Relaxed structures: Cu3Au(111) on Nb2O5(100) (B-type pentoxide structure)

The metal film is strained to fit the substrate, and the learned potential PET-MAD placed it. DFT then relaxed the substrate's upper half and the film's two nearest planes, with the rest of the film rigid.

The interface (24 Au, 72 Cu, 40 Nb and 100 O atoms), relaxed in r2SCAN+rVV10:
236
Lattice="4.8681 0 0 0 27.7431 0 0 0 31.2393" pbc="T T F"
O 0.163 0.683 5.501
O 4.707 3.457 5.5
O 0.163 6.231 5.501
O 4.707 9.005 5.5
O 0.163 11.78 5.501
O 4.707 14.554 5.5
O 0.163 17.328 5.501
O 4.707 20.102 5.5
O 0.163 22.877 5.501
O 4.707 25.651 5.5
O 2.548 0.423 6.311
Nb 3.786 1.837 6.291
O 2.322 3.198 6.31
Nb 1.08 4.612 6.29
O 2.548 5.971 6.311
Nb 3.786 7.386 6.291
O 2.322 8.746 6.31
Nb 1.08 10.16 6.29
O 2.548 11.52 6.311
Nb 3.786 12.934 6.291
O 2.322 14.295 6.31
Nb 1.08 15.709 6.29
O 2.548 17.069 6.311
Nb 3.786 18.483 6.291
O 2.322 19.844 6.31
Nb 1.08 21.258 6.29
O 2.548 22.617 6.311
Nb 3.786 24.032 6.291
O 2.322 25.392 6.31
Nb 1.08 26.806 6.29
O 4.365 1.952 8.089
O 0.503 4.726 8.088
O 4.365 7.501 8.089
O 0.503 10.275 8.088
O 4.365 13.049 8.089
O 0.503 15.823 8.088
O 4.365 18.598 8.089
O 0.503 21.372 8.088
O 4.365 24.146 8.089
O 0.503 26.921 8.088
O 2.157 1.088 9.42
O 2.711 3.862 9.42
O 2.157 6.636 9.42
O 2.711 9.411 9.42
O 2.157 12.185 9.42
O 2.711 14.96 9.42
O 2.157 17.734 9.42
O 2.711 20.508 9.42
O 2.157 23.282 9.42
O 2.711 26.057 9.42
Nb 3.686 2.398 9.815
Nb 1.182 5.172 9.814
Nb 3.686 7.947 9.815
Nb 1.182 10.72 9.814
Nb 3.686 13.495 9.815
Nb 1.182 16.269 9.814
Nb 3.686 19.044 9.815
Nb 1.182 21.818 9.814
Nb 3.686 24.592 9.815
Nb 1.182 27.366 9.814
O 4.518 0.518 10.629
O 0.35 3.292 10.629
O 4.518 6.066 10.629
O 0.35 8.841 10.629
O 4.518 11.615 10.629
O 0.35 14.389 10.629
O 4.518 17.163 10.629
O 0.35 19.938 10.629
O 4.518 22.712 10.629
O 0.35 25.486 10.629
O 2.782 2.239 11.722
O 2.091 5.014 11.722
O 2.777 7.784 11.721
O 2.091 10.563 11.723
O 2.774 13.335 11.724
O 2.086 16.111 11.723
O 2.776 18.886 11.722
O 2.09 21.656 11.721
O 2.777 24.435 11.723
O 2.093 27.207 11.724
Nb 3.629 0.373 12.515
Nb 1.252 3.149 12.532
Nb 3.621 5.915 12.534
Nb 1.24 8.688 12.507
Nb 3.619 11.471 12.533
Nb 1.239 14.245 12.516
Nb 3.616 17.02 12.531
Nb 1.247 19.787 12.535
Nb 3.627 22.559 12.506
Nb 1.249 25.343 12.534
O 0.273 1.682 12.938
O 4.606 4.451 12.937
O 0.259 7.227 12.935
O 4.604 10.01 12.937
O 0.255 12.782 12.94
O 4.595 15.554 12.938
O 0.262 18.323 12.938
O 4.608 21.099 12.935
O 0.264 23.882 12.937
O 4.612 26.654 12.939
O 2.928 0.786 14.277
O 1.959 3.579 14.283
O 2.931 6.295 14.302
O 1.952 9.087 14.264
O 2.91 11.867 14.313
O 1.941 14.657 14.278
O 2.91 17.45 14.284
O 1.938 20.166 14.301
O 2.916 22.958 14.264
O 1.959 25.739 14.312
O 0.097 2.239 15.913
O 4.619 7.988 15.924
O 0.096 10.686 15.945
O 4.773 16.11 15.914
O 0.252 21.86 15.924
O 4.775 24.558 15.944
Nb 3.603 0.849 16.014
O 0.113 5.132 15.999
Nb 1.286 9.187 15.999
O 4.833 13.351 15.965
Nb 1.267 14.721 16.015
O 4.758 19.003 15.999
Nb 3.583 23.059 15.999
O 0.037 27.223 15.963
Nb 1.346 3.653 16.052
Nb 3.554 6.429 16.065
Nb 3.53 11.932 16.067
Nb 3.524 17.524 16.053
Nb 1.316 20.3 16.065
Nb 1.339 25.804 16.067
O 2.118 7.608 16.83
O 2.753 21.48 16.829
O 2.59 2.3 16.861
O 2.542 10.402 16.875
O 2.446 13.386 16.913
O 2.279 16.172 16.861
O 2.329 24.274 16.875
O 2.423 27.258 16.913
O 2.558 4.949 16.954
O 2.314 18.821 16.953
Cu 3.386 2.475 18.735
Cu 1.419 7.373 18.719
Cu 1.49 16.347 18.742
Cu 3.458 21.244 18.717
Cu 2.186 0.21 18.888
Cu 2.611 4.95 18.917
Cu 2.691 14.082 18.891
Cu 2.265 18.823 18.915
Cu 2.549 9.639 19.062
Cu 2.33 23.509 19.065
Au 0.951 2.698 19.184
Au 3.858 7.318 19.183
Cu 0.085 9.628 19.178
Au 1.262 11.904 19.17
Au 3.924 16.569 19.183
Au 1.018 21.189 19.184
Cu 4.794 23.5 19.177
Au 3.618 25.776 19.168
Cu 4.626 0.407 19.335
Cu 0.238 5.139 19.299
Cu 3.725 11.798 19.273
Cu 0.25 14.277 19.333
Cu 4.638 19.01 19.301
Cu 1.155 25.669 19.273
Cu 2.538 1.647 21.077
Cu 2.314 6.255 21.091
Cu 2.347 15.52 21.082
Cu 2.57 20.126 21.089
Au 3.63 3.98 21.16
Au 1.255 8.591 21.243
Au 1.252 17.853 21.16
Au 3.628 22.462 21.244
Cu 2.463 10.951 21.331
Au 3.648 13.313 21.33
Cu 2.421 24.824 21.331
Au 1.234 27.185 21.329
Cu 0.079 1.75 21.44
Cu 1.21 4.016 21.401
Cu 4.753 6.356 21.447
Cu 3.674 8.697 21.358
Cu 0.044 10.966 21.376
Cu 1.224 13.248 21.405
Cu 4.805 15.622 21.438
Cu 3.672 17.886 21.402
Cu 0.13 20.228 21.448
Cu 1.209 22.569 21.357
Cu 4.84 24.837 21.376
Cu 3.659 27.117 21.407
Cu 1.225 0.892 23.521
Au 3.659 0.892 23.521
Cu 0.007 3.204 23.521
Cu 2.442 3.204 23.521
Au 1.225 5.516 23.521
Cu 3.659 5.516 23.521
Cu 0.008 7.828 23.521
Cu 2.442 7.828 23.521
Cu 1.225 10.139 23.521
Au 3.659 10.139 23.521
Cu 0.007 12.451 23.521
Cu 2.442 12.451 23.521
Au 1.225 14.763 23.521
Cu 3.659 14.763 23.521
Cu 0.008 17.075 23.521
Cu 2.442 17.075 23.521
Cu 1.225 19.387 23.521
Au 3.659 19.387 23.521
Cu 0.007 21.699 23.521
Cu 2.442 21.699 23.521
Au 1.225 24.011 23.521
Cu 3.659 24.011 23.521
Cu 0.008 26.323 23.521
Cu 2.442 26.323 23.521
Cu 0.007 0.121 25.666
Cu 2.442 0.121 25.666
Au 1.225 2.433 25.666
Cu 3.659 2.433 25.666
Cu 0.008 4.745 25.666
Cu 2.442 4.745 25.666
Cu 1.225 7.057 25.666
Au 3.659 7.057 25.666
Cu 0.007 9.369 25.666
Cu 2.442 9.369 25.666
Au 1.225 11.681 25.666
Cu 3.659 11.681 25.666
Cu 0.008 13.993 25.666
Cu 2.442 13.993 25.666
Cu 1.225 16.305 25.666
Au 3.659 16.305 25.666
Cu 0.007 18.617 25.666
Cu 2.442 18.617 25.666
Au 1.225 20.928 25.666
Cu 3.659 20.928 25.666
Cu 0.008 23.24 25.666
Cu 2.442 23.24 25.666
Cu 1.225 25.552 25.666
Au 3.659 25.552 25.666

The substrate's slab alone (40 Nb and 100 O atoms), relaxed in r2SCAN+rVV10:
140
Lattice="4.8681 0 0 0 27.7431 0 0 0 31.2393" pbc="T T F"
O 0.163 0.683 5.501
O 4.707 3.457 5.5
O 0.163 6.231 5.501
O 4.707 9.005 5.5
O 0.163 11.78 5.501
O 4.707 14.554 5.5
O 0.163 17.328 5.501
O 4.707 20.102 5.5
O 0.163 22.877 5.501
O 4.707 25.651 5.5
O 2.548 0.423 6.311
Nb 3.786 1.837 6.291
O 2.322 3.198 6.31
Nb 1.08 4.612 6.29
O 2.548 5.971 6.311
Nb 3.786 7.386 6.291
O 2.322 8.746 6.31
Nb 1.08 10.16 6.29
O 2.548 11.52 6.311
Nb 3.786 12.934 6.291
O 2.322 14.295 6.31
Nb 1.08 15.709 6.29
O 2.548 17.069 6.311
Nb 3.786 18.483 6.291
O 2.322 19.844 6.31
Nb 1.08 21.258 6.29
O 2.548 22.617 6.311
Nb 3.786 24.032 6.291
O 2.322 25.392 6.31
Nb 1.08 26.806 6.29
O 4.365 1.952 8.089
O 0.503 4.726 8.088
O 4.365 7.501 8.089
O 0.503 10.275 8.088
O 4.365 13.049 8.089
O 0.503 15.823 8.088
O 4.365 18.598 8.089
O 0.503 21.372 8.088
O 4.365 24.146 8.089
O 0.503 26.921 8.088
O 2.157 1.088 9.42
O 2.711 3.862 9.42
O 2.157 6.636 9.42
O 2.711 9.411 9.42
O 2.157 12.185 9.42
O 2.711 14.96 9.42
O 2.157 17.734 9.42
O 2.711 20.508 9.42
O 2.157 23.282 9.42
O 2.711 26.057 9.42
Nb 3.686 2.398 9.815
Nb 1.182 5.172 9.814
Nb 3.686 7.947 9.815
Nb 1.182 10.72 9.814
Nb 3.686 13.495 9.815
Nb 1.182 16.269 9.814
Nb 3.686 19.044 9.815
Nb 1.182 21.818 9.814
Nb 3.686 24.592 9.815
Nb 1.182 27.366 9.814
O 4.518 0.518 10.629
O 0.35 3.292 10.629
O 4.518 6.066 10.629
O 0.35 8.841 10.629
O 4.518 11.615 10.629
O 0.35 14.389 10.629
O 4.518 17.163 10.629
O 0.35 19.938 10.629
O 4.518 22.712 10.629
O 0.35 25.486 10.629
O 2.784 2.234 11.718
O 2.084 5.008 11.718
O 2.784 7.783 11.718
O 2.084 10.557 11.718
O 2.784 13.331 11.718
O 2.084 16.106 11.718
O 2.784 18.88 11.718
O 2.084 21.654 11.718
O 2.784 24.428 11.718
O 2.084 27.203 11.718
Nb 3.617 0.353 12.532
Nb 1.252 3.128 12.534
Nb 3.617 5.901 12.532
Nb 1.252 8.676 12.534
Nb 3.617 11.45 12.532
Nb 1.252 14.225 12.534
Nb 3.617 16.999 12.532
Nb 1.252 19.773 12.534
Nb 3.617 22.547 12.532
Nb 1.252 25.322 12.534
O 0.278 1.663 12.927
O 4.591 4.437 12.927
O 0.278 7.211 12.927
O 4.591 9.985 12.927
O 0.278 12.76 12.927
O 4.591 15.534 12.927
O 0.278 18.309 12.927
O 4.591 21.082 12.927
O 0.278 23.857 12.927
O 4.591 26.631 12.927
O 2.936 0.798 14.257
O 1.931 3.573 14.26
O 2.936 6.347 14.257
O 1.931 9.122 14.26
O 2.936 11.896 14.257
O 1.931 14.671 14.26
O 2.936 17.444 14.257
O 1.931 20.219 14.26
O 2.936 22.993 14.257
O 1.931 25.768 14.26
O 4.745 2.329 16.036
O 0.104 5.1 16.039
O 4.745 7.878 16.036
O 0.104 10.649 16.039
O 4.745 13.427 16.036
O 0.104 16.197 16.039
O 4.745 18.975 16.036
O 0.104 21.746 16.039
O 4.745 24.524 16.036
O 0.104 27.295 16.039
Nb 3.516 0.912 16.055
Nb 1.353 3.685 16.059
Nb 3.516 6.461 16.055
Nb 1.353 9.234 16.059
Nb 3.516 12.009 16.055
Nb 1.353 14.782 16.059
Nb 3.516 17.558 16.055
Nb 1.353 20.331 16.059
Nb 3.516 23.107 16.055
Nb 1.353 25.88 16.059
O 2.263 2.067 16.845
O 2.586 4.843 16.85
O 2.263 7.615 16.845
O 2.586 10.392 16.85
O 2.263 13.164 16.845
O 2.586 15.941 16.85
O 2.263 18.713 16.845
O 2.586 21.489 16.85
O 2.263 24.261 16.845
O 2.586 27.038 16.85

The strained film alone (24 Au and 72 Cu atoms), relaxed in r2SCAN+rVV10:
96
Lattice="4.8681 0 0 0 27.7431 0 0 0 31.2393" pbc="T T F"
Au 1.112 3.487 18.958
Au 3.546 8.111 18.958
Au 1.112 12.735 18.958
Au 3.546 17.358 18.958
Au 1.112 21.982 18.958
Au 3.546 26.606 18.958
Cu 2.343 1.184 19.07
Cu 4.752 1.183 19.07
Cu 3.546 3.423 19.081
Cu 2.318 5.807 19.07
Cu 4.777 5.808 19.07
Cu 1.112 8.047 19.081
Cu 2.343 10.432 19.07
Cu 4.752 10.431 19.07
Cu 3.546 12.671 19.081
Cu 2.318 15.055 19.07
Cu 4.777 15.056 19.07
Cu 1.112 17.295 19.081
Cu 2.343 19.68 19.07
Cu 4.752 19.678 19.07
Cu 3.546 21.919 19.081
Cu 2.318 24.302 19.07
Cu 4.777 24.304 19.07
Cu 1.112 26.543 19.081
Au 1.115 0.317 21.248
Cu 3.549 0.31 21.212
Cu 2.329 2.632 21.227
Cu 4.77 2.632 21.225
Cu 1.115 4.934 21.212
Au 3.55 4.941 21.248
Cu 2.336 7.256 21.225
Cu 4.763 7.256 21.227
Au 1.115 9.565 21.248
Cu 3.549 9.557 21.212
Cu 2.329 11.88 21.227
Cu 4.77 11.88 21.225
Cu 1.115 14.181 21.212
Au 3.55 14.189 21.248
Cu 2.336 16.504 21.225
Cu 4.763 16.504 21.227
Au 1.115 18.812 21.248
Cu 3.549 18.805 21.212
Cu 2.329 21.128 21.227
Cu 4.77 21.128 21.225
Cu 1.115 23.429 21.212
Au 3.55 23.436 21.248
Cu 2.336 25.751 21.225
Cu 4.763 25.751 21.227
Cu 1.118 1.791 23.431
Au 3.552 1.791 23.431
Cu 2.335 4.103 23.431
Cu 4.769 4.103 23.431
Au 1.118 6.415 23.431
Cu 3.552 6.415 23.431
Cu 2.335 8.726 23.431
Cu 4.769 8.726 23.431
Cu 1.118 11.038 23.431
Au 3.552 11.038 23.431
Cu 2.335 13.35 23.431
Cu 4.769 13.35 23.431
Au 1.118 15.662 23.431
Cu 3.552 15.662 23.431
Cu 2.335 17.974 23.431
Cu 4.769 17.974 23.431
Cu 1.118 20.286 23.431
Au 3.552 20.286 23.431
Cu 2.335 22.598 23.431
Cu 4.769 22.598 23.431
Au 1.118 24.91 23.431
Cu 3.552 24.91 23.431
Cu 2.335 27.222 23.431
Cu 4.769 27.222 23.431
Cu 2.335 1.02 25.576
Cu 4.769 1.02 25.576
Au 1.118 3.332 25.576
Cu 3.552 3.332 25.576
Cu 2.335 5.644 25.576
Cu 4.769 5.644 25.576
Cu 1.118 7.956 25.576
Au 3.552 7.956 25.576
Cu 2.335 10.268 25.576
Cu 4.769 10.268 25.576
Au 1.118 12.58 25.576
Cu 3.552 12.58 25.576
Cu 2.335 14.892 25.576
Cu 4.769 14.892 25.576
Cu 1.118 17.204 25.576
Au 3.552 17.204 25.576
Cu 2.335 19.515 25.576
Cu 4.769 19.515 25.576
Au 1.118 21.827 25.576
Cu 3.552 21.827 25.576
Cu 2.335 24.139 25.576
Cu 4.769 24.139 25.576
Cu 1.118 26.451 25.576
Au 3.552 26.451 25.576
